Relaxed crystal structures

Mn3Co6Ge2Si (P-3m1), relaxed in r2SCAN:
{"group": "P-3m1", "cell": {"a": 3.996, "c": 9.791}, "sites": [["Si", "1a", 0, 0, 0], ["Co", "2d", "1/3", "2/3", 0.0802], ["Mn", "2d", "1/3", "2/3", 0.8356], ["Co", "2c", 0, 0, 0.2455], ["Ge", "2d", "1/3", "2/3", 0.3322], ["Co", "2d", "1/3", "2/3", 0.5842], ["Mn", "1b", 0, 0, 0.5]]}

Mn3Co6Ge2As (P-3m1), relaxed in r2SCAN:
{"group": "P-3m1", "cell": {"a": 4.03, "c": 9.87}, "sites": [["As", "1a", 0, 0, 0], ["Co", "2d", "1/3", "2/3", 0.0815], ["Mn", "2d", "1/3", "2/3", 0.8303], ["Co", "2c", 0, 0, 0.2485], ["Ge", "2d", "1/3", "2/3", 0.3342], ["Co", "2d", "1/3", "2/3", 0.583], ["Mn", "1b", 0, 0, 0.5]]}

Mn4FeCo10Ge5 (I4/m), relaxed in r2SCAN:
{"group": "I4/m", "cell": {"a": 8.996, "c": 5.683}, "sites": [["Fe", "2a", 0, 0, 0], ["Mn", "8h", 0.3996, 0.2005, 0], ["Ge", "2b", 0, 0, 0.5], ["Ge", "8h", 0.3029, 0.898, 0], ["Co", "16i", 0.1977, 0.0986, 0.2463], ["Co", "4d", 0, 0.5, 0.25]]}

TiMn4Co10Ge5 (I4/m), relaxed in r2SCAN:
{"group": "I4/m", "cell": {"a": 9.038, "c": 5.705}, "sites": [["Ti", "2a", 0, 0, 0], ["Mn", "8h", 0.4005, 0.1997, 0], ["Ge", "2b", 0, 0, 0.5], ["Ge", "8h", 0.3011, 0.9017, 0], ["Co", "16i", 0.1997, 0.1005, 0.2498], ["Co", "4d", 0, 0.5, 0.25]]}

TaMn4Co10Ge5 (I4/m), relaxed in r2SCAN:
{"group": "I4/m", "cell": {"a": 9.083, "c": 5.748}, "sites": [["Ta", "2a", 0, 0, 0], ["Mn", "8h", 0.4008, 0.1994, 0], ["Ge", "2b", 0, 0, 0.5], ["Ge", "8h", 0.3029, 0.9022, 0], ["Co", "16i", 0.2007, 0.1012, 0.2509], ["Co", "4d", 0, 0.5, 0.25]]}

TaMn4Co10Ge5 (R-3m), relaxed in r2SCAN:
{"group": "R-3m", "cell": {"a": 4.062, "c": 49.738}, "sites": [["Ta", "3a", 0, 0, 0], ["Co", "6c", 0, 0, 0.0507], ["Ge", "6c", 0, 0, 0.1013], ["Co", "6c", 0, 0, 0.1502], ["Mn", "6c", 0, 0, 0.1995], ["Co", "6c", 0, 0, 0.2491], ["Ge", "6c", 0, 0, 0.2977], ["Co", "6c", 0, 0, 0.3506], ["Mn", "6c", 0, 0, 0.4014], ["Co", "6c", 0, 0, 0.4506], ["Ge", "3b", 0, 0, 0.5]]}
